Relaxed structures from a DFT study of Ni on Se's site in free-standing monolayer 2H-MoSe2

They can include metastable forms and reference structures, such as a clean host or a free molecule. Learned potentials proposed many of the starting structures, and made any amorphous part.

A slab (Mo36NiSe71, charge +2, net moment 2 μB), relaxed in r2SCAN+rVV10:
108
Lattice="19.822 0 0 -9.911 17.1663 0 0 0 19" pbc="T T F"
Se -0.003 1.909 7.779
Se 3.314 1.916 7.825
Se 16.521 1.923 7.83
Se -1.664 4.759 7.832
Se 1.663 4.785 7.797
Se -8.261 16.199 7.825
Se 8.25 16.195 7.795
Se 6.61 1.913 7.889
Se 9.911 1.913 7.898
Se 13.219 1.918 7.888
Se 4.961 4.77 7.875
Se 8.267 4.77 7.897
Se 11.566 4.767 7.901
Se 14.865 4.769 7.893
Se -3.31 7.621 7.888
Se -0.007 7.634 7.871
Se 3.312 7.633 7.877
Se 6.614 7.628 7.889
Se 9.913 7.628 7.899
Se 13.217 7.628 7.902
Se -4.961 10.487 7.898
Se -1.657 10.493 7.891
Se 1.65 10.491 7.881
Se 4.955 10.491 7.886
Se 8.264 10.487 7.889
Se 11.566 10.483 7.898
Se -6.611 13.348 7.888
Se 6.609 13.342 7.876
Se 9.912 13.345 7.876
Se -3.311 13.35 7.896
Se -0.008 13.356 7.89
Se 3.301 13.353 7.881
Se -4.956 16.213 7.881
Se -1.654 16.22 7.895
Se 1.648 16.216 7.89
Se 4.947 16.216 7.871
Mo 19.791 0.003 9.434
Mo 1.634 2.885 9.435
Mo 3.273 0.019 9.505
Mo 6.593 0.007 9.548
Mo 13.219 0.01 9.541
Mo 16.553 0.012 9.493
Mo -1.619 2.84 9.462
Mo 4.937 2.865 9.533
Mo 14.894 2.853 9.539
Mo -3.285 5.703 9.539
Mo 0.008 5.686 9.494
Mo 3.29 5.708 9.52
Mo 6.604 5.72 9.548
Mo -1.658 8.574 9.541
Mo 1.651 8.575 9.533
Mo 4.959 8.581 9.544
Mo 0.002 11.444 9.546
Mo 3.301 11.446 9.543
Mo 6.61 11.442 9.544
Mo 9.911 11.447 9.548
Mo -4.969 14.314 9.548
Mo 1.652 14.304 9.546
Mo 4.963 14.308 9.533
Mo 8.264 14.326 9.52
Mo 11.551 14.32 9.533
Mo 9.911 0.006 9.555
Mo 8.254 2.864 9.556
Mo 11.57 2.858 9.558
Mo 9.916 5.724 9.561
Mo 13.218 5.721 9.56
Mo -4.948 8.578 9.559
Mo 8.259 8.584 9.554
Mo 11.563 8.578 9.561
Mo -6.611 11.449 9.557
Mo -3.31 11.44 9.555
Mo -1.66 14.311 9.552
Ni 0.128 1.829 11.077
Se 3.22 1.92 11.161
Se 6.582 1.914 11.205
Se 9.909 1.909 11.217
Se 13.241 1.907 11.207
Se 16.605 1.895 11.165
Se -1.599 4.699 11.164
Se 1.617 4.719 11.16
Se 4.939 4.769 11.194
Se 8.255 4.771 11.215
Se 11.569 4.763 11.221
Se 14.885 4.757 11.205
Se -3.29 7.606 11.208
Se 0.001 7.595 11.175
Se 3.297 7.613 11.19
Se 6.603 7.627 11.21
Se 9.908 7.631 11.221
Se 13.221 7.628 11.221
Se -4.959 10.49 11.218
Se -1.649 10.483 11.205
Se 1.652 10.479 11.2
Se 4.952 10.492 11.203
Se 8.259 10.496 11.21
Se 11.56 10.493 11.215
Se -6.626 13.371 11.206
Se -3.315 13.356 11.209
Se -0.003 13.353 11.207
Se 3.313 13.358 11.2
Se 6.619 13.366 11.19
Se 9.902 13.366 11.193
Se -4.992 16.234 11.19
Se -1.661 16.221 11.21
Se 1.661 16.213 11.205
Se 4.986 16.229 11.174
Se -8.311 16.28 11.16
Se 8.284 16.269 11.16

A slab (Mo36NiSe71, charge +2), relaxed in r2SCAN+rVV10:
108
Lattice="19.822 0 0 -9.911 17.1663 0 0 0 19" pbc="T T F"
Se -0.001 1.906 7.777
Se 3.309 1.92 7.818
Se 16.512 1.909 7.815
Se -1.661 4.788 7.8
Se 1.666 4.767 7.818
Se -8.247 16.194 7.799
Se 8.257 16.205 7.814
Se 6.61 1.912 7.884
Se 9.906 1.908 7.895
Se 13.213 1.917 7.886
Se 4.954 4.767 7.884
Se 8.258 4.772 7.899
Se 11.56 4.766 7.897
Se 14.858 4.767 7.876
Se -3.307 7.628 7.879
Se -0.001 7.633 7.867
Se 3.309 7.629 7.884
Se 6.61 7.626 7.899
Se 9.904 7.625 7.899
Se 13.209 7.632 7.894
Se -4.962 10.486 7.888
Se -1.652 10.496 7.885
Se 1.66 10.489 7.889
Se 4.954 10.485 7.895
Se 8.256 10.489 7.897
Se 11.563 10.483 7.893
Se -6.61 13.348 7.879
Se -3.299 13.348 7.885
Se 6.615 13.344 7.885
Se 9.906 13.344 7.875
Se -0.001 13.351 7.888
Se 3.307 13.354 7.891
Se -4.953 16.209 7.867
Se -1.648 16.219 7.889
Se 1.656 16.214 7.891
Se 4.948 16.208 7.875
Mo 0.021 0 9.43
Mo 1.628 2.847 9.445
Mo -1.64 2.879 9.43
Mo 3.274 0.017 9.492
Mo 6.595 0.003 9.538
Mo 13.225 0.012 9.544
Mo 16.538 0.011 9.501
Mo 4.935 2.85 9.528
Mo 14.897 2.854 9.527
Mo 0.001 5.688 9.493
Mo 3.285 5.709 9.529
Mo 13.218 5.723 9.55
Mo 16.527 5.701 9.521
Mo -4.951 8.578 9.548
Mo -1.652 8.58 9.535
Mo 1.648 8.57 9.538
Mo -3.312 11.439 9.546
Mo 0.005 11.44 9.547
Mo 9.914 11.446 9.549
Mo -6.609 11.45 9.548
Mo -4.958 14.306 9.535
Mo -1.652 14.311 9.547
Mo 1.651 14.304 9.55
Mo 4.972 14.307 9.543
Mo 8.269 14.334 9.527
Mo 11.549 14.323 9.52
Mo 9.917 0 9.553
Mo 8.253 2.863 9.555
Mo 11.561 2.856 9.554
Mo 6.598 5.716 9.555
Mo 9.913 5.72 9.561
Mo 4.954 8.576 9.555
Mo 8.259 8.585 9.561
Mo 11.555 8.578 9.557
Mo 3.307 11.449 9.553
Mo 6.603 11.444 9.554
Ni -0.073 1.864 11.035
Se 3.214 1.905 11.158
Se 6.582 1.905 11.201
Se 9.906 1.904 11.215
Se 13.243 1.916 11.201
Se 16.614 1.909 11.159
Se -1.611 4.71 11.156
Se 1.605 4.692 11.158
Se 4.93 4.753 11.195
Se 8.252 4.767 11.218
Se 11.571 4.764 11.215
Se 14.882 4.759 11.193
Se -3.29 7.604 11.193
Se -0.005 7.591 11.177
Se 3.289 7.608 11.201
Se 6.603 7.623 11.218
Se 9.907 7.627 11.223
Se 13.219 7.629 11.212
Se -4.959 10.488 11.209
Se -1.652 10.484 11.201
Se 1.654 10.478 11.204
Se 4.951 10.487 11.215
Se 8.259 10.499 11.215
Se 11.565 10.494 11.212
Se -0.003 13.349 11.208
Se -6.622 13.375 11.193
Se -3.309 13.354 11.201
Se 3.313 13.361 11.208
Se 6.629 13.371 11.2
Se 9.911 13.369 11.192
Se -4.991 16.227 11.177
Se -1.662 16.22 11.204
Se 1.665 16.215 11.208
Se 4.983 16.228 11.186
Se -8.29 16.277 11.156
Se 8.308 16.293 11.158

A slab (Mo36NiSe71, charge +1, net moment 1 μB), relaxed in r2SCAN+rVV10:
108
Lattice="19.822 0 0 -9.911 17.1663 0 0 0 19" pbc="T T F"
Se 0.005 1.909 7.774
Se 3.304 1.926 7.834
Se 16.508 1.915 7.826
Se -1.663 4.792 7.796
Se 1.667 4.758 7.836
Se -8.244 16.19 7.797
Se 8.26 16.198 7.826
Se 6.607 1.916 7.895
Se 9.91 1.913 7.907
Se 13.212 1.915 7.895
Se 4.957 4.768 7.899
Se 8.257 4.769 7.91
Se 11.556 4.769 7.904
Se 14.858 4.771 7.88
Se -3.31 7.635 7.879
Se 0.007 7.636 7.874
Se 3.312 7.624 7.895
Se 6.607 7.625 7.91
Se 9.906 7.626 7.908
Se 13.208 7.63 7.895
Se -4.956 10.49 7.891
Se -1.648 10.495 7.887
Se 1.661 10.492 7.896
Se 4.959 10.485 7.907
Se 8.256 10.483 7.904
Se 11.56 10.484 7.896
Se -6.606 13.343 7.88
Se 6.612 13.343 7.894
Se 9.909 13.342 7.88
Se -3.298 13.352 7.887
Se 0.007 13.355 7.898
Se 3.311 13.352 7.901
Se -4.946 16.215 7.875
Se -1.646 16.219 7.896
Se 1.656 16.218 7.901
Se 4.952 16.21 7.888
Mo 0.033 0.003 9.428
Mo -1.631 2.887 9.428
Mo 3.271 0.015 9.493
Mo 6.602 0.007 9.545
Mo 16.551 0.018 9.505
Mo 1.613 2.836 9.461
Mo 4.932 2.854 9.543
Mo 14.889 2.863 9.534
Mo -3.292 5.71 9.52
Mo -0.004 5.687 9.494
Mo 3.286 5.704 9.543
Mo -4.955 8.58 9.548
Mo -1.651 8.577 9.535
Mo 1.655 8.574 9.545
Mo -6.61 11.446 9.548
Mo -3.303 11.444 9.546
Mo -8.264 14.32 9.52
Mo -4.96 14.308 9.536
Mo 8.272 14.322 9.534
Mo 9.914 0.004 9.561
Mo 13.227 0.01 9.553
Mo 8.253 2.862 9.565
Mo 11.568 2.864 9.562
Mo 6.602 5.718 9.567
Mo 9.909 5.722 9.568
Mo 13.217 5.722 9.552
Mo 4.953 8.576 9.565
Mo 8.258 8.581 9.568
Mo 11.561 8.582 9.56
Mo 0.004 11.442 9.551
Mo 3.309 11.445 9.561
Mo 6.612 11.446 9.562
Mo 9.912 11.445 9.552
Mo -1.651 14.309 9.551
Mo 1.66 14.309 9.558
Mo 4.971 14.31 9.553
Ni -0.158 1.817 11.062
Se 3.216 1.897 11.164
Se 6.583 1.905 11.21
Se 9.912 1.908 11.221
Se 13.242 1.916 11.208
Se 16.61 1.919 11.158
Se -1.616 4.72 11.154
Se 1.599 4.696 11.163
Se 4.934 4.755 11.209
Se 8.254 4.766 11.226
Se 11.57 4.77 11.22
Se 14.884 4.769 11.193
Se -3.294 7.612 11.192
Se -0.003 7.593 11.176
Se 3.29 7.608 11.21
Se 6.603 7.625 11.226
Se 9.913 7.63 11.225
Se 13.221 7.629 11.212
Se -4.954 10.491 11.205
Se -1.651 10.481 11.202
Se 1.651 10.481 11.209
Se 4.957 10.489 11.221
Se 8.264 10.495 11.22
Se 11.566 10.495 11.212
Se -6.617 13.368 11.192
Se -3.311 13.356 11.202
Se 0.001 13.352 11.209
Se 3.316 13.358 11.214
Se 6.629 13.369 11.208
Se 9.92 13.365 11.194
Se -4.988 16.228 11.176
Se -1.66 16.216 11.209
Se 1.664 16.219 11.214
Se 4.992 16.233 11.19
Se -8.283 16.268 11.154
Se 8.315 16.283 11.158

A slab (Mo36NiSe71, charge +1, net moment 1 μB), relaxed in r2SCAN+rVV10:
108
Lattice="19.822 0 0 -9.911 17.1663 0 0 0 19" pbc="T T F"
Se 0.001 1.9 7.778
Se 3.327 1.908 7.8
Se 16.496 1.908 7.8
Se -1.661 4.771 7.828
Se 1.663 4.772 7.827
Se -8.273 16.202 7.834
Se 8.274 16.202 7.833
Se 6.614 1.911 7.88
Se 9.912 1.909 7.89
Se 13.209 1.911 7.88
Se 4.962 4.774 7.88
Se 8.264 4.773 7.894
Se 11.56 4.773 7.894
Se 14.861 4.774 7.88
Se -3.311 7.627 7.892
Se 0.001 7.632 7.886
Se 3.313 7.627 7.892
Se 6.612 7.634 7.901
Se 9.912 7.634 7.904
Se 13.211 7.634 7.901
Se -4.96 10.489 7.903
Se -1.654 10.484 7.898
Se 1.655 10.484 7.898
Se 4.961 10.489 7.903
Se 8.262 10.491 7.906
Se 11.561 10.491 7.905
Se -6.614 13.346 7.892
Se -3.305 13.344 7.894
Se 0.001 13.344 7.895
Se 3.307 13.344 7.894
Se 6.615 13.346 7.892
Se 9.912 13.349 7.895
Se -4.953 16.206 7.874
Se -1.649 16.209 7.887
Se 1.651 16.209 7.887
Se 4.954 16.205 7.875
Mo 1.663 2.83 9.434
Mo 18.161 2.829 9.435
Mo 0.001 0.038 9.46
Mo 3.275 0.022 9.495
Mo 6.602 0.003 9.535
Mo 9.912 0 9.546
Mo 13.221 0.004 9.536
Mo 16.549 0.022 9.495
Mo 4.938 2.858 9.522
Mo 8.257 2.862 9.547
Mo 11.566 2.862 9.547
Mo 14.885 2.858 9.522
Mo 0.001 5.687 9.507
Mo 3.295 5.702 9.534
Mo 16.528 5.702 9.534
Mo -1.654 8.567 9.55
Mo 1.656 8.567 9.55
Mo -8.264 14.327 9.54
Mo -4.964 14.307 9.543
Mo -1.654 14.303 9.549
Mo 1.656 14.303 9.549
Mo 4.965 14.306 9.543
Mo 8.265 14.327 9.54
Mo 6.607 5.72 9.551
Mo 9.912 5.723 9.558
Mo 13.216 5.719 9.551
Mo 4.956 8.578 9.559
Mo 8.261 8.584 9.564
Mo 11.563 8.584 9.564
Mo 14.867 8.578 9.559
Mo -6.611 11.449 9.561
Mo -3.305 11.439 9.557
Mo 0.001 11.436 9.555
Mo 3.307 11.439 9.557
Mo 6.612 11.448 9.561
Mo 9.912 11.449 9.562
Ni 0.001 2.058 11.064
Se 3.243 1.9 11.158
Se 6.588 1.908 11.192
Se 9.912 1.906 11.205
Se 13.235 1.908 11.192
Se 16.58 1.9 11.159
Se -1.617 4.687 11.161
Se 1.618 4.687 11.161
Se 4.948 4.755 11.194
Se 8.257 4.764 11.211
Se 11.566 4.764 11.211
Se 14.875 4.755 11.194
Se -3.298 7.602 11.205
Se 0.001 7.59 11.189
Se 3.299 7.603 11.206
Se 6.606 7.623 11.217
Se 9.912 7.627 11.222
Se 13.217 7.623 11.217
Se -4.956 10.489 11.217
Se -1.651 10.477 11.211
Se 1.652 10.477 11.211
Se 4.957 10.489 11.217
Se 8.261 10.495 11.222
Se 11.563 10.495 11.222
Se -6.617 13.372 11.207
Se -3.31 13.356 11.206
Se 0.001 13.35 11.207
Se 3.312 13.356 11.206
Se 6.619 13.372 11.207
Se 9.912 13.373 11.205
Se -4.984 16.232 11.176
Se -1.659 16.216 11.2
Se 1.66 16.216 11.2
Se 4.986 16.232 11.176
Se -8.293 16.29 11.163
Se 8.295 16.29 11.163

A slab (Mo36NiSe71, charge +1, net moment 3 μB), relaxed in r2SCAN+rVV10:
108
Lattice="19.822 0 0 -9.911 17.1663 0 0 0 19" pbc="T T F"
Se -0.01 1.901 7.805
Se 3.295 1.917 7.848
Se 16.493 1.896 7.828
Se -1.662 4.832 7.781
Se 1.657 4.757 7.845
Se -8.206 16.17 7.78
Se 8.233 16.195 7.825
Se 6.601 1.917 7.897
Se 9.906 1.912 7.9
Se 13.207 1.915 7.888
Se 4.952 4.766 7.896
Se 8.253 4.768 7.904
Se 11.553 4.769 7.896
Se 14.856 4.776 7.869
Se -3.313 7.649 7.871
Se 0.009 7.648 7.871
Se 3.309 7.618 7.896
Se 6.605 7.623 7.903
Se 9.905 7.625 7.896
Se 13.208 7.632 7.885
Se -4.952 10.491 7.88
Se -1.646 10.498 7.883
Se 1.66 10.494 7.892
Se 4.957 10.482 7.899
Se 8.255 10.48 7.895
Se 11.563 10.482 7.885
Se -6.593 13.332 7.87
Se 3.308 13.348 7.897
Se 6.61 13.339 7.886
Se 9.913 13.337 7.867
Se -3.293 13.352 7.883
Se 0.008 13.356 7.893
Se -4.933 16.21 7.871
Se -1.644 16.218 7.893
Se 1.652 16.218 7.898
Se 4.939 16.203 7.876
Mo -1.669 2.96 9.418
Mo -9.838 17.097 9.413
Mo 3.296 -0.001 9.501
Mo 6.606 0.004 9.546
Mo 13.225 0.007 9.547
Mo 1.617 2.846 9.495
Mo 4.926 2.859 9.547
Mo 14.881 2.87 9.523
Mo -3.296 5.727 9.511
Mo -0.004 5.712 9.501
Mo 3.287 5.697 9.547
Mo 13.216 5.725 9.542
Mo -4.958 8.587 9.539
Mo -1.653 8.583 9.532
Mo 1.655 8.58 9.545
Mo 11.56 8.581 9.549
Mo -6.604 11.439 9.539
Mo -3.301 11.445 9.542
Mo 0.004 11.446 9.548
Mo 9.914 11.443 9.54
Mo -8.25 14.308 9.509
Mo -4.956 14.304 9.532
Mo -1.648 14.307 9.548
Mo 4.967 14.31 9.546
Mo 8.274 14.312 9.521
Mo 6.604 17.164 9.508
Mo 9.912 0.006 9.557
Mo 8.253 2.861 9.56
Mo 11.563 2.863 9.554
Mo 6.598 5.716 9.562
Mo 9.907 5.723 9.559
Mo 4.953 8.576 9.56
Mo 8.259 8.578 9.559
Mo 3.31 11.441 9.556
Mo 6.609 11.442 9.553
Mo 1.658 14.308 9.554
Ni -0.152 1.811 10.935
Se 16.597 1.923 11.148
Se 8.311 16.27 11.147
Se 3.227 1.888 11.18
Se 6.584 1.907 11.208
Se 9.911 1.91 11.217
Se 13.239 1.919 11.199
Se 1.597 4.714 11.181
Se -1.629 4.757 11.168
Se 4.938 4.758 11.213
Se 8.255 4.767 11.22
Se 11.569 4.771 11.21
Se 14.883 4.773 11.183
Se -3.301 7.622 11.186
Se -0.002 7.613 11.181
Se 3.292 7.609 11.207
Se 6.604 7.626 11.219
Se 9.913 7.63 11.217
Se 13.218 7.63 11.203
Se -4.953 10.491 11.2
Se -1.651 10.485 11.199
Se 1.652 10.486 11.208
Se 4.959 10.488 11.216
Se 8.265 10.493 11.209
Se 11.566 10.493 11.202
Se -6.612 13.356 11.185
Se -3.307 13.354 11.199
Se 0.003 13.352 11.209
Se 3.315 13.355 11.209
Se 6.63 13.366 11.198
Se 9.923 13.362 11.181
Se -8.258 16.237 11.165
Se -4.97 16.218 11.182
Se -1.655 16.214 11.209
Se 1.661 16.22 11.21
Se 4.974 16.223 11.195

A slab (Mo36NiSe71), relaxed in r2SCAN+rVV10:
108
Lattice="19.822 0 0 -9.911 17.1663 0 0 0 19" pbc="T T F"
Se 0.001 1.907 7.769
Se 3.318 1.914 7.821
Se 16.508 1.915 7.824
Se -1.665 4.774 7.824
Se 1.664 4.777 7.822
Se -8.26 16.197 7.823
Se 8.259 16.197 7.823
Se 6.611 1.911 7.896
Se 9.911 1.91 7.911
Se 13.212 1.911 7.896
Se 4.959 4.77 7.894
Se 8.261 4.769 7.912
Se 11.562 4.769 7.912
Se 14.863 4.77 7.894
Se -3.309 7.63 7.896
Se 0 7.635 7.884
Se 3.309 7.63 7.896
Se 6.609 7.63 7.912
Se 9.911 7.629 7.918
Se 13.213 7.63 7.913
Se -4.958 10.488 7.911
Se -1.654 10.492 7.902
Se 1.654 10.492 7.902
Se 4.958 10.489 7.911
Se 8.26 10.488 7.912
Se 11.563 10.488 7.913
Se -6.609 13.346 7.897
Se -3.304 13.348 7.902
Se 3.303 13.349 7.902
Se 6.609 13.346 7.896
Se 9.911 13.347 7.894
Se 0 13.351 7.905
Se -4.95 16.209 7.884
Se -1.649 16.213 7.902
Se 1.649 16.213 7.902
Se 4.95 16.209 7.883
Mo 0 0.029 9.437
Mo -1.624 2.845 9.439
Mo 1.629 2.847 9.434
Mo 3.275 0.016 9.502
Mo 6.601 0.004 9.55
Mo 13.221 0.004 9.55
Mo 16.547 0.016 9.502
Mo 4.935 2.854 9.535
Mo 14.888 2.854 9.536
Mo -3.288 5.707 9.536
Mo -0.001 5.689 9.502
Mo 3.288 5.707 9.535
Mo 1.653 8.575 9.55
Mo -8.264 14.326 9.536
Mo 4.962 14.308 9.55
Mo 8.264 14.326 9.535
Mo 9.911 0 9.563
Mo 8.253 2.86 9.566
Mo 11.57 2.86 9.566
Mo 6.603 5.719 9.564
Mo 9.911 5.72 9.573
Mo 13.219 5.719 9.565
Mo -4.952 8.577 9.566
Mo -1.653 8.575 9.55
Mo 4.952 8.578 9.566
Mo 8.258 8.583 9.573
Mo 11.564 8.583 9.574
Mo -6.61 11.449 9.566
Mo -3.304 11.443 9.563
Mo 0 11.44 9.56
Mo 3.304 11.444 9.563
Mo 6.61 11.449 9.566
Mo 9.911 11.449 9.565
Mo -4.963 14.308 9.55
Mo -1.655 14.306 9.56
Mo 1.655 14.306 9.56
Ni 0.01 1.908 11.057
Se 3.212 1.907 11.157
Se 6.58 1.907 11.208
Se 9.911 1.906 11.221
Se 13.243 1.907 11.208
Se 16.611 1.906 11.158
Se -1.605 4.689 11.158
Se 1.605 4.689 11.157
Se 4.933 4.755 11.201
Se 8.252 4.764 11.226
Se 11.57 4.764 11.226
Se 14.889 4.755 11.202
Se -3.29 7.605 11.209
Se 0 7.59 11.185
Se 3.29 7.605 11.208
Se 6.6 7.625 11.226
Se 9.911 7.629 11.231
Se 13.221 7.625 11.226
Se -4.954 10.49 11.222
Se -1.65 10.48 11.215
Se 1.651 10.48 11.214
Se 4.954 10.491 11.221
Se 8.259 10.498 11.226
Se 11.562 10.498 11.226
Se -6.622 13.375 11.209
Se -3.312 13.358 11.215
Se 0 13.351 11.216
Se 3.312 13.358 11.214
Se 6.621 13.375 11.208
Se 9.911 13.377 11.202
Se -4.99 16.232 11.185
Se -1.661 16.216 11.215
Se 1.662 16.216 11.214
Se 4.989 16.232 11.184
Se -8.305 16.294 11.158
Se 8.304 16.291 11.157

A slab (Mo36NiSe71, net moment 2 μB), relaxed in r2SCAN+rVV10:
108
Lattice="19.822 0 0 -9.911 17.1663 0 0 0 19" pbc="T T F"
Se 0.001 1.93 7.787
Se 3.379 1.881 7.766
Se 16.445 1.881 7.767
Se -1.659 4.791 7.837
Se 1.66 4.791 7.837
Se 6.636 1.9 7.867
Se 9.912 1.901 7.882
Se 13.187 1.901 7.867
Se 4.968 4.779 7.873
Se 8.266 4.777 7.889
Se 11.556 4.777 7.889
Se 14.854 4.779 7.873
Se -3.313 7.632 7.902
Se 0 7.626 7.904
Se 3.313 7.631 7.902
Se 6.614 7.644 7.907
Se 9.911 7.646 7.91
Se 13.209 7.644 7.907
Se -4.963 10.494 7.917
Se -1.654 10.478 7.913
Se 1.655 10.478 7.913
Se 4.964 10.494 7.918
Se 8.265 10.506 7.921
Se 11.558 10.506 7.92
Se -3.303 13.336 7.902
Se 0.001 13.332 7.903
Se 3.304 13.336 7.903
Se -6.62 13.359 7.908
Se 6.621 13.359 7.908
Se 9.911 13.369 7.916
Se -8.284 16.227 7.864
Se -4.941 16.191 7.872
Se -1.644 16.195 7.884
Se 1.645 16.195 7.884
Se 4.943 16.192 7.873
Se 8.285 16.227 7.865
Mo 1.751 2.81 9.404
Mo 18.073 2.811 9.405
Mo 3.306 0.019 9.497
Mo 16.517 0.019 9.497
Mo 0.001 0.098 9.497
Mo 4.966 2.849 9.504
Mo 14.858 2.85 9.504
Mo 8.265 2.86 9.538
Mo 11.558 2.86 9.538
Mo 0 5.69 9.526
Mo 3.306 5.702 9.533
Mo 6.612 5.722 9.547
Mo 13.21 5.722 9.547
Mo 16.517 5.703 9.533
Mo -3.296 17.162 9.53
Mo 0.001 17.159 9.541
Mo 3.298 17.162 9.53
Mo 9.911 5.727 9.554
Mo -1.654 8.565 9.564
Mo 1.655 8.564 9.564
Mo 4.958 8.58 9.569
Mo 8.261 8.593 9.572
Mo 11.562 8.593 9.572
Mo 14.865 8.581 9.568
Mo -3.304 11.437 9.57
Mo 0.001 11.429 9.568
Mo 3.305 11.437 9.57
Mo -6.612 11.458 9.575
Mo 6.613 11.458 9.575
Mo 9.912 11.465 9.579
Mo -8.265 14.345 9.559
Mo -4.955 14.304 9.552
Mo -1.651 14.297 9.554
Mo 1.652 14.297 9.554
Mo 4.956 14.304 9.552
Mo 8.266 14.345 9.559
Ni 0.002 2.28 10.972
Se 3.292 1.894 11.158
Se 6.603 1.905 11.182
Se 9.912 1.903 11.197
Se 13.221 1.905 11.182
Se 16.531 1.895 11.158
Se -1.636 4.663 11.161
Se 1.635 4.662 11.161
Se 4.957 4.745 11.183
Se 14.866 4.745 11.183
Se 8.259 4.762 11.204
Se 11.563 4.762 11.204
Se -3.302 7.595 11.213
Se 0 7.585 11.205
Se 3.303 7.595 11.213
Se 6.609 7.621 11.22
Se 9.911 7.629 11.223
Se 13.214 7.621 11.22
Se -4.958 10.491 11.227
Se -1.652 10.473 11.224
Se 1.653 10.473 11.225
Se 4.959 10.491 11.228
Se 8.261 10.503 11.234
Se 11.562 10.503 11.234
Se 0.001 13.347 11.215
Se -6.615 13.385 11.219
Se -3.305 13.354 11.216
Se 3.306 13.354 11.216
Se 6.616 13.384 11.22
Se 9.912 13.394 11.224
Se -4.967 16.229 11.179
Se -1.654 16.213 11.2
Se 1.655 16.213 11.2
Se 4.968 16.229 11.179
Se -8.284 16.322 11.175
Se 8.285 16.322 11.175

A slab (Mo36NiSe71, charge +1, net moment 1 μB), relaxed in HSE06:
108
Lattice="19.6876 0 0 -9.8438 17.05 0 0 0 19" pbc="T T F"
Se 0 1.901 7.719
Se 3.285 1.914 7.776
Se 6.563 1.904 7.84
Se 13.125 1.904 7.84
Se 16.404 1.914 7.776
Se -1.657 4.727 7.781
Se 1.657 4.728 7.781
Se 4.928 4.741 7.842
Se 14.761 4.741 7.842
Se -3.288 7.573 7.844
Se 0 7.573 7.834
Se 3.289 7.573 7.843
Se -1.644 10.416 7.845
Se 1.644 10.416 7.845
Se -6.572 13.259 7.843
Se -3.285 13.259 7.844
Se 0 13.26 7.846
Se 3.284 13.259 7.843
Se 6.571 13.259 7.843
Se 9.844 13.259 7.844
Se -8.219 16.096 7.779
Se -4.922 16.104 7.829
Se -1.64 16.106 7.842
Se 1.64 16.106 7.842
Se 4.922 16.104 7.828
Se 8.219 16.095 7.779
Se 9.844 1.901 7.851
Se 8.206 4.742 7.854
Se 11.482 4.742 7.854
Se 6.567 7.58 7.856
Se 9.844 7.58 7.861
Se 13.121 7.58 7.856
Se -4.928 10.417 7.855
Se 4.928 10.417 7.855
Se 8.206 10.419 7.857
Se 11.482 10.419 7.857
Mo 3.242 0.027 9.44
Mo 16.445 0.026 9.44
Mo -0.001 0.056 9.385
Mo -1.607 2.814 9.391
Mo 1.608 2.815 9.39
Mo 0 5.632 9.446
Mo 6.554 0.009 9.485
Mo 9.844 0.003 9.495
Mo 13.133 0.009 9.485
Mo 4.9 2.84 9.48
Mo 8.197 2.845 9.501
Mo 11.491 2.845 9.501
Mo 14.788 2.84 9.48
Mo -3.268 5.664 9.483
Mo 3.269 5.664 9.482
Mo 6.561 5.683 9.503
Mo 9.844 5.684 9.51
Mo 13.127 5.683 9.504
Mo -1.643 8.512 9.489
Mo 1.643 8.512 9.489
Mo 4.921 8.519 9.504
Mo 8.203 8.527 9.511
Mo 11.485 8.527 9.511
Mo 14.767 8.518 9.504
Mo -6.569 11.374 9.505
Mo -3.283 11.366 9.498
Mo 0 11.361 9.494
Mo 3.283 11.366 9.498
Mo 6.569 11.373 9.504
Mo 9.844 11.373 9.506
Mo -8.213 14.234 9.483
Mo -4.933 14.214 9.487
Mo -1.645 14.212 9.493
Mo 1.645 14.211 9.492
Mo 4.933 14.214 9.486
Mo 8.213 14.233 9.482
Se 3.202 1.892 11.098
Se 6.54 1.896 11.139
Se 9.844 1.895 11.148
Se 13.147 1.896 11.139
Se 16.486 1.891 11.098
Se -1.598 4.661 11.1
Se 1.599 4.662 11.099
Se 4.909 4.728 11.14
Se 14.779 4.728 11.14
Se 0 7.534 11.116
Se -3.27 7.556 11.143
Se 3.271 7.557 11.143
Se -1.639 10.409 11.143
Se 1.639 10.409 11.143
Se -6.575 13.285 11.142
Se -3.29 13.269 11.142
Se 0 13.262 11.141
Se 3.29 13.269 11.142
Se 6.575 13.284 11.142
Se 9.844 13.282 11.142
Se -4.957 16.126 11.113
Se -1.65 16.108 11.14
Se 1.65 16.108 11.14
Se 4.957 16.126 11.113
Se -8.241 16.186 11.096
Se 8.24 16.184 11.096
Se 8.199 4.734 11.157
Se 11.489 4.734 11.158
Se 6.559 7.576 11.159
Se 9.844 7.579 11.162
Se 13.129 7.576 11.159
Se -4.922 10.421 11.151
Se 4.922 10.421 11.151
Se 8.204 10.427 11.16
Se 11.484 10.427 11.16
Ni 0.005 1.869 11.281
